Relaxed structures from a DFT study of Mn on Mo's site at the ⟨100⟩ edge dislocation in Mo (Im-3m)

They can include metastable forms and reference structures, such as a clean host or a free molecule. Learned potentials proposed many of the starting structures, and made any amorphous part.

The defect in the dipole's cell (MnMo587), relaxed in PBEsol with the first 380 atoms held:
588
Lattice="33.1361 0 0 0.0801 30.9729 2.2131 0 0 8.8525" pbc="T T T"
Mo 2.434 0.115 2.214
Mo 15.677 0.063 2.215
Mo 5.752 0.269 2.214
Mo 12.323 0.321 2.215
Mo 9.05 0.395 2.215
Mo 23.997 1.814 2.214
Mo 20.755 1.873 2.214
Mo 27.247 1.895 2.215
Mo 30.522 2.029 2.214
Mo 17.471 2.063 2.214
Mo 0.67 2.172 2.214
Mo 3.99 2.324 2.214
Mo 14.122 2.3 2.215
Mo 7.349 2.524 2.214
Mo 10.694 2.629 2.215
Mo 22.416 4.029 2.215
Mo 25.617 4.036 2.215
Mo 19.206 4.133 2.215
Mo 28.83 4.128 2.214
Mo 15.973 4.303 2.215
Mo 32.056 4.253 2.214
Mo 2.166 4.386 2.214
Mo 5.458 4.538 2.214
Mo 12.685 4.525 2.216
Mo 8.857 4.796 2.215
Mo 24.039 6.228 2.215
Mo 20.884 6.273 2.215
Mo 27.196 6.273 2.215
Mo 17.724 6.394 2.215
Mo 30.359 6.372 2.214
Mo 0.39 6.494 2.215
Mo 3.573 6.622 2.215
Mo 11.289 6.626 2.218
Mo 14.548 6.554 2.215
Mo 6.757 6.777 2.215
Mo 19.416 8.543 2.215
Mo 22.511 8.459 2.215
Mo 25.614 8.457 2.215
Mo 28.721 8.528 2.214
Mo 31.82 8.642 2.214
Mo 16.344 8.687 2.215
Mo 1.76 8.773 2.214
Mo 13.34 8.846 2.216
Mo 4.787 8.926 2.214
Mo 7.712 9.121 2.216
Mo 10.466 9.086 2.216
Mo 21.018 10.728 2.215
Mo 24.078 10.677 2.214
Mo 27.144 10.715 2.214
Mo 30.202 10.817 2.214
Mo 17.98 10.856 2.215
Mo 0.104 10.951 2.214
Mo 14.979 11.032 2.215
Mo 3.113 11.105 2.214
Mo 12.019 11.245 2.215
Mo 6.087 11.284 2.215
Mo 9.059 11.44 2.216
Mo 31.664 13.139 2.214
Mo 1.531 13.295 2.214
Mo 13.554 13.409 2.215
Mo 4.524 13.46 2.214
Mo 7.526 13.598 2.215
Mo 10.556 13.59 2.215
Mo 33.128 15.487 2.214
Mo 2.993 15.645 2.214
Mo 6.005 15.781 2.215
Mo 9.036 15.83 2.215
Mo 12.066 15.757 2.214
Mo 1.456 17.835 2.215
Mo 4.477 17.969 2.215
Mo 10.555 18.044 2.214
Mo 7.514 18.054 2.215
Mo 2.918 20.157 2.215
Mo 5.977 20.26 2.215
Mo 9.043 20.297 2.214
Mo 1.3 22.333 2.214
Mo 4.4 22.446 2.214
Mo 7.506 22.517 2.214
Mo 10.61 22.515 2.213
Mo 2.761 24.602 2.214
Mo 5.925 24.702 2.214
Mo 9.081 24.747 2.214
Mo 1.064 26.721 2.214
Mo 4.29 26.847 2.214
Mo 7.504 26.938 2.214
Mo 10.705 26.945 2.214
Mo 32.45 28.802 2.214
Mo 2.599 28.945 2.214
Mo 5.874 29.08 2.214
Mo 12.366 29.101 2.214
Mo 9.124 29.161 2.214
Mo 30.687 30.859 2.214
Mo 0.778 0.038 4.427
Mo 4.091 0.192 4.427
Mo 13.983 0.196 4.428
Mo 7.407 0.346 4.428
Mo 10.68 0.395 4.428
Mo 22.375 1.824 4.427
Mo 25.617 1.842 4.427
Mo 19.115 1.961 4.427
Mo 28.881 1.958 4.428
Mo 32.161 2.1 4.427
Mo 2.322 2.247 4.427
Mo 15.801 2.174 4.428
Mo 5.661 2.414 4.427
Mo 12.339 2.514 4.428
Mo 9 2.595 4.428
Mo 24.013 4.018 4.428
Mo 20.811 4.069 4.428
Mo 27.222 4.077 4.428
Mo 17.583 4.215 4.428
Mo 30.44 4.188 4.428
Mo 0.538 4.319 4.428
Mo 14.342 4.405 4.428
Mo 3.791 4.456 4.427
Mo 7.144 4.661 4.428
Mo 10.455 4.899 4.429
Mo 22.459 6.238 4.428
Mo 25.615 6.241 4.428
Mo 19.301 6.326 4.428
Mo 28.774 6.317 4.427
Mo 31.938 6.432 4.428
Mo 16.128 6.475 4.428
Mo 1.97 6.557 4.427
Mo 12.932 6.615 4.43
Mo 5.148 6.69 4.428
Mo 8.415 6.878 4.427
Mo 24.06 8.447 4.428
Mo 20.96 8.493 4.428
Mo 27.167 8.486 4.428
Mo 17.872 8.609 4.428
Mo 30.271 8.582 4.427
Mo 0.225 8.705 4.427
Mo 3.281 8.844 4.428
Mo 14.824 8.769 4.429
Mo 11.86 8.926 4.429
Mo 6.259 9.002 4.428
Mo 9.098 9.301 4.43
Mo 22.546 10.692 4.428
Mo 25.611 10.685 4.427
Mo 19.496 10.786 4.428
Mo 28.675 10.76 4.427
Mo 16.474 10.94 4.428
Mo 31.725 10.88 4.427
Mo 1.613 11.026 4.427
Mo 13.495 11.123 4.428
Mo 4.602 11.191 4.428
Mo 7.555 11.398 4.428
Mo 10.557 11.389 4.429
Mo 30.156 13.068 4.427
Mo 0.031 13.216 4.427
Mo 15.046 13.31 4.428
Mo 3.028 13.378 4.427
Mo 6.022 13.54 4.428
Mo 12.062 13.508 4.428
Mo 9.043 13.622 4.428
Mo 31.628 15.407 4.428
Mo 1.492 15.567 4.427
Mo 4.498 15.715 4.428
Mo 7.518 15.821 4.428
Mo 10.553 15.811 4.428
Mo 33.089 17.759 4.428
Mo 2.965 17.906 4.428
Mo 5.994 18.022 4.428
Mo 12.071 18.002 4.427
Mo 9.035 18.062 4.428
Mo 1.396 20.094 4.428
Mo 4.446 20.214 4.428
Mo 7.51 20.289 4.427
Mo 10.575 20.283 4.427
Mo 2.85 22.392 4.428
Mo 5.954 22.488 4.427
Mo 9.06 22.527 4.427
Mo 1.182 24.542 4.427
Mo 4.346 24.657 4.427
Mo 7.506 24.734 4.427
Mo 10.661 24.736 4.427
Mo 32.583 26.655 4.427
Mo 2.68 26.786 4.427
Mo 5.898 26.898 4.427
Mo 12.31 26.905 4.427
Mo 9.107 26.956 4.427
Mo 30.798 28.727 4.428
Mo 0.96 28.874 4.427
Mo 4.24 29.016 4.427
Mo 14.005 29.014 4.428
Mo 7.503 29.132 4.427
Mo 10.745 29.151 4.428
Mo 29.029 30.782 4.428
Mo 32.342 30.936 4.427
Mo 2.434 0.115 6.641
Mo 15.677 0.063 6.641
Mo 5.753 0.269 6.64
Mo 12.323 0.321 6.641
Mo 9.05 0.395 6.641
Mo 23.997 1.814 6.641
Mo 20.755 1.873 6.64
Mo 27.247 1.895 6.641
Mo 30.522 2.029 6.641
Mo 17.471 2.063 6.641
Mo 0.67 2.172 6.641
Mo 3.99 2.324 6.64
Mo 14.122 2.3 6.641
Mo 7.349 2.524 6.641
Mo 10.694 2.629 6.641
Mo 22.416 4.029 6.641
Mo 25.617 4.036 6.641
Mo 19.206 4.133 6.641
Mo 28.83 4.128 6.641
Mo 15.973 4.303 6.641
Mo 32.056 4.253 6.641
Mo 2.166 4.386 6.641
Mo 5.458 4.538 6.64
Mo 12.685 4.525 6.642
Mo 8.857 4.797 6.641
Mo 24.039 6.228 6.641
Mo 20.884 6.273 6.641
Mo 27.196 6.273 6.641
Mo 17.724 6.394 6.641
Mo 30.359 6.372 6.64
Mo 0.39 6.494 6.641
Mo 3.573 6.622 6.641
Mo 11.289 6.626 6.643
Mo 14.548 6.554 6.642
Mo 6.757 6.777 6.641
Mo 19.416 8.543 6.641
Mo 22.511 8.459 6.641
Mo 25.614 8.457 6.641
Mo 28.721 8.528 6.641
Mo 31.82 8.642 6.64
Mo 16.344 8.687 6.642
Mo 1.76 8.773 6.64
Mo 13.34 8.846 6.643
Mo 4.787 8.926 6.641
Mo 7.712 9.121 6.642
Mo 10.466 9.086 6.643
Mo 21.018 10.728 6.641
Mo 24.078 10.677 6.641
Mo 27.144 10.715 6.64
Mo 30.202 10.817 6.64
Mo 17.98 10.856 6.641
Mo 0.104 10.951 6.64
Mo 14.979 11.032 6.641
Mo 3.113 11.105 6.64
Mo 12.019 11.245 6.641
Mo 6.087 11.284 6.641
Mo 9.059 11.44 6.642
Mo 31.664 13.139 6.64
Mo 1.531 13.295 6.64
Mo 13.554 13.409 6.641
Mo 4.524 13.46 6.64
Mo 7.526 13.598 6.641
Mo 10.556 13.59 6.641
Mo 33.128 15.487 6.64
Mo 2.993 15.645 6.641
Mo 6.005 15.781 6.641
Mo 9.036 15.83 6.641
Mo 12.066 15.757 6.641
Mo 1.456 17.835 6.641
Mo 4.477 17.969 6.641
Mo 10.555 18.044 6.64
Mo 7.514 18.054 6.641
Mo 2.918 20.157 6.641
Mo 5.977 20.26 6.641
Mo 9.043 20.297 6.64
Mo 1.3 22.333 6.641
Mo 4.4 22.446 6.641
Mo 7.506 22.517 6.64
Mo 10.61 22.515 6.64
Mo 2.761 24.602 6.641
Mo 5.925 24.702 6.64
Mo 9.081 24.747 6.64
Mo 1.064 26.721 6.64
Mo 4.29 26.847 6.64
Mo 7.504 26.938 6.64
Mo 10.705 26.945 6.64
Mo 32.45 28.802 6.641
Mo 2.599 28.945 6.64
Mo 5.874 29.08 6.64
Mo 12.366 29.101 6.641
Mo 9.124 29.161 6.64
Mo 30.687 30.859 6.641
Mo 0.778 0.038 8.854
Mo 4.091 0.192 8.854
Mo 13.983 0.196 8.854
Mo 7.407 0.346 8.854
Mo 10.68 0.395 8.855
Mo 22.375 1.824 8.854
Mo 25.617 1.842 8.854
Mo 19.115 1.961 8.854
Mo 28.881 1.958 8.855
Mo 32.161 2.1 8.854
Mo 2.322 2.247 8.854
Mo 15.801 2.174 8.855
Mo 5.661 2.414 8.854
Mo 12.339 2.514 8.855
Mo 9 2.595 8.855
Mo 24.013 4.018 8.855
Mo 20.811 4.069 8.854
Mo 27.222 4.077 8.854
Mo 17.583 4.215 8.854
Mo 30.44 4.188 8.854
Mo 0.538 4.319 8.854
Mo 14.341 4.405 8.855
Mo 3.791 4.456 8.854
Mo 7.144 4.661 8.855
Mo 10.456 4.897 8.856
Mo 22.459 6.238 8.855
Mo 25.615 6.241 8.855
Mo 19.301 6.326 8.855
Mo 28.774 6.317 8.854
Mo 31.938 6.432 8.855
Mo 16.128 6.475 8.855
Mo 1.97 6.557 8.854
Mo 12.932 6.615 8.857
Mo 5.148 6.69 8.855
Mo 8.415 6.878 8.854
Mo 24.06 8.447 8.855
Mo 20.96 8.493 8.855
Mo 27.167 8.486 8.854
Mo 17.872 8.609 8.855
Mo 30.271 8.582 8.854
Mo 0.225 8.705 8.854
Mo 3.281 8.844 8.854
Mo 14.824 8.769 8.856
Mo 11.86 8.926 8.856
Mo 6.259 9.002 8.855
Mo 9.098 9.301 8.856
Mo 22.546 10.692 8.854
Mo 25.611 10.685 8.854
Mo 19.496 10.786 8.855
Mo 28.675 10.76 8.854
Mo 16.474 10.94 8.855
Mo 31.725 10.88 8.854
Mo 1.613 11.026 8.854
Mo 13.495 11.123 8.855
Mo 4.602 11.192 8.854
Mo 7.555 11.398 8.854
Mo 10.557 11.389 8.855
Mo 30.156 13.068 8.854
Mo 0.031 13.216 8.854
Mo 15.046 13.31 8.855
Mo 3.028 13.378 8.854
Mo 6.022 13.54 8.855
Mo 12.062 13.508 8.855
Mo 9.043 13.622 8.855
Mo 31.628 15.407 8.854
Mo 1.492 15.567 8.854
Mo 4.498 15.715 8.855
Mo 7.518 15.821 8.855
Mo 10.553 15.811 8.854
Mo 33.089 17.759 8.855
Mo 2.965 17.906 8.854
Mo 5.994 18.022 8.855
Mo 12.071 18.002 8.854
Mo 9.035 18.062 8.854
Mo 1.396 20.094 8.855
Mo 4.446 20.214 8.854
Mo 7.51 20.289 8.854
Mo 10.575 20.283 8.854
Mo 2.85 22.392 8.854
Mo 5.954 22.488 8.854
Mo 9.06 22.527 8.854
Mo 1.182 24.542 8.854
Mo 4.346 24.657 8.854
Mo 7.506 24.734 8.854
Mo 10.661 24.736 8.853
Mo 32.583 26.655 8.854
Mo 2.68 26.786 8.854
Mo 5.898 26.898 8.854
Mo 12.31 26.905 8.854
Mo 9.107 26.956 8.854
Mo 30.798 28.727 8.854
Mo 0.96 28.874 8.854
Mo 4.24 29.016 8.854
Mo 14.005 29.014 8.854
Mo 7.503 29.132 8.854
Mo 10.745 29.151 8.854
Mo 29.029 30.782 8.854
Mo 32.342 30.936 8.854
Mo 22.571 12.93 2.214
Mo 25.611 12.928 2.214
Mo 19.543 13.031 2.215
Mo 28.644 13.012 2.214
Mo 16.538 13.205 2.215
Mo 21.06 15.206 2.214
Mo 24.092 15.152 2.214
Mo 27.115 15.217 2.213
Mo 30.125 15.339 2.214
Mo 18.055 15.377 2.214
Mo 15.064 15.579 2.214
Mo 22.57 17.378 2.214
Mo 25.59 17.406 2.214
Mo 19.557 17.528 2.214
Mo 28.587 17.538 2.214
Mo 31.583 17.686 2.215
Mo 16.574 17.752 2.214
Mo 13.578 17.935 2.214
Mo 24.05 19.584 2.213
Mo 21.085 19.669 2.213
Mo 26.998 19.744 2.213
Mo 18.132 19.921 2.213
Mo 29.984 19.882 2.215
Mo 33.008 20.025 2.215
Mo 15.136 20.118 2.214
Mo 12.102 20.249 2.214
Mn 22.543 21.605 2.212
Mo 25.281 21.963 2.213
Mo 19.807 22.075 2.212
Mo 28.28 22.073 2.214
Mo 31.34 22.203 2.214
Mo 16.788 22.28 2.213
Mo 13.712 22.436 2.214
Mo 22.012 23.993 2.213
Mo 26.345 24.254 2.214
Mo 18.622 24.394 2.213
Mo 29.547 24.353 2.214
Mo 32.728 24.477 2.214
Mo 15.422 24.579 2.214
Mo 12.245 24.704 2.214
Mo 23.922 26.063 2.215
Mo 20.619 26.341 2.213
Mo 27.703 26.447 2.215
Mo 30.956 26.586 2.214
Mo 17.202 26.651 2.214
Mo 13.934 26.841 2.214
Mo 22.399 28.4 2.214
Mo 25.723 28.41 2.214
Mo 19.052 28.641 2.213
Mo 29.14 28.655 2.215
Mo 15.673 28.901 2.214
Mo 24.07 30.568 2.214
Mo 20.792 30.673 2.214
Mo 27.357 30.696 2.214
Mo 17.446 30.902 2.214
Mo 24.091 12.917 4.427
Mo 21.055 12.969 4.428
Mo 27.129 12.964 4.427
Mo 18.037 13.112 4.427
Mo 22.576 15.164 4.428
Mo 25.607 15.169 4.428
Mo 19.554 15.278 4.429
Mo 28.622 15.275 4.426
Mo 16.557 15.478 4.427
Mo 13.565 15.674 4.427
Mo 21.057 17.441 4.425
Mo 24.082 17.371 4.425
Mo 27.088 17.471 4.427
Mo 18.068 17.643 4.427
Mo 30.084 17.611 4.428
Mo 15.081 17.853 4.427
Mo 22.565 19.565 4.417
Mo 25.527 19.652 4.423
Mo 19.612 19.802 4.424
Mo 28.49 19.809 4.427
Mo 16.64 20.027 4.426
Mo 31.494 19.955 4.427
Mo 13.623 20.191 4.426
Mo 23.921 21.828 4.35
Mo 21.244 21.941 4.4
Mo 26.796 22.012 4.422
Mo 29.809 22.137 4.426
Mo 18.304 22.182 4.425
Mo 32.886 22.268 4.427
Mo 15.254 22.366 4.426
Mo 12.165 22.486 4.426
Mo 20.233 24.271 4.411
Mo 27.965 24.294 4.427
Mo 31.147 24.414 4.427
Mo 17.028 24.493 4.425
Mo 13.833 24.652 4.426
Mo 22.311 26.195 4.413
Mo 26.05 26.36 4.429
Mo 18.879 26.535 4.421
Mo 29.343 26.521 4.427
Mo 15.564 26.754 4.426
Mo 24.083 28.332 4.426
Mo 20.742 28.502 4.421
Mo 27.469 28.568 4.427
Mo 17.353 28.781 4.426
Mo 22.44 30.597 4.427
Mo 25.708 30.61 4.428
Mo 19.128 30.781 4.425
Mo 24.698 24.246 4.455
Mo 22.572 12.93 6.64
Mo 25.611 12.928 6.64
Mo 19.542 13.03 6.641
Mo 28.644 13.012 6.64
Mo 16.538 13.206 6.641
Mo 21.06 15.208 6.64
Mo 24.091 15.152 6.64
Mo 27.115 15.217 6.64
Mo 30.125 15.338 6.64
Mo 18.053 15.376 6.641
Mo 15.063 15.579 6.641
Mo 22.569 17.381 6.64
Mo 25.589 17.411 6.64
Mo 19.56 17.533 6.64
Mo 28.585 17.538 6.641
Mo 31.582 17.686 6.641
Mo 16.575 17.752 6.64
Mo 13.578 17.935 6.64
Mo 24.058 19.573 6.64
Mo 21.078 19.667 6.639
Mo 27.006 19.738 6.64
Mo 18.129 19.922 6.639
Mo 29.987 19.882 6.641
Mo 33.009 20.025 6.641
Mo 15.136 20.117 6.64
Mo 12.102 20.249 6.64
Mo 22.622 21.749 6.638
Mo 25.348 21.939 6.64
Mo 19.77 22.086 6.638
Mo 28.298 22.069 6.64
Mo 31.343 22.202 6.641
Mo 16.774 22.282 6.639
Mo 13.709 22.436 6.64
Mo 21.843 24.159 6.639
Mo 26.351 24.25 6.641
Mo 18.602 24.401 6.639
Mo 29.548 24.35 6.64
Mo 32.728 24.477 6.64
Mo 15.419 24.58 6.64
Mo 12.245 24.705 6.64
Mo 23.896 26.07 6.641
Mo 20.55 26.385 6.639
Mo 27.705 26.45 6.641
Mo 30.958 26.586 6.641
Mo 17.197 26.654 6.64
Mo 13.934 26.841 6.641
Mo 22.392 28.4 6.64
Mo 25.723 28.407 6.641
Mo 19.036 28.653 6.64
Mo 29.141 28.656 6.641
Mo 15.671 28.901 6.641
Mo 24.07 30.569 6.64
Mo 20.791 30.673 6.64
Mo 27.357 30.696 6.641
Mo 17.444 30.903 6.64
Mo 24.699 24.246 8.826
Mo 24.091 12.917 8.854
Mo 21.055 12.969 8.854
Mo 27.129 12.964 8.853
Mo 18.037 13.112 8.854
Mo 22.576 15.164 8.853
Mo 25.607 15.17 8.852
Mo 19.554 15.278 8.853
Mo 28.622 15.275 8.854
Mo 16.557 15.478 8.854
Mo 13.565 15.674 8.854
Mo 21.057 17.441 8.854
Mo 24.082 17.371 8.855
Mo 27.088 17.471 8.853
Mo 18.068 17.643 8.853
Mo 30.084 17.611 8.854
Mo 15.081 17.853 8.853
Mo 22.565 19.565 8.861
Mo 25.527 19.652 8.857
Mo 19.612 19.802 8.855
Mo 28.491 19.809 8.854
Mo 16.64 20.027 8.853
Mo 31.494 19.954 8.854
Mo 13.623 20.191 8.853
Mo 23.921 21.828 8.927
Mo 21.244 21.941 8.877
Mo 26.797 22.012 8.858
Mo 29.809 22.137 8.856
Mo 18.304 22.182 8.852
Mo 32.886 22.268 8.855
Mo 15.254 22.366 8.853
Mo 12.165 22.486 8.854
Mo 20.233 24.271 8.866
Mo 27.965 24.294 8.853
Mo 31.147 24.414 8.854
Mo 17.028 24.493 8.854
Mo 13.834 24.652 8.854
Mo 22.312 26.194 8.866
Mo 26.049 26.36 8.853
Mo 18.879 26.535 8.858
Mo 29.343 26.521 8.854
Mo 15.564 26.754 8.855
Mo 24.082 28.333 8.855
Mo 20.742 28.502 8.858
Mo 27.469 28.568 8.855
Mo 17.353 28.781 8.855
Mo 22.44 30.597 8.854
Mo 25.708 30.61 8.853
Mo 19.128 30.781 8.855
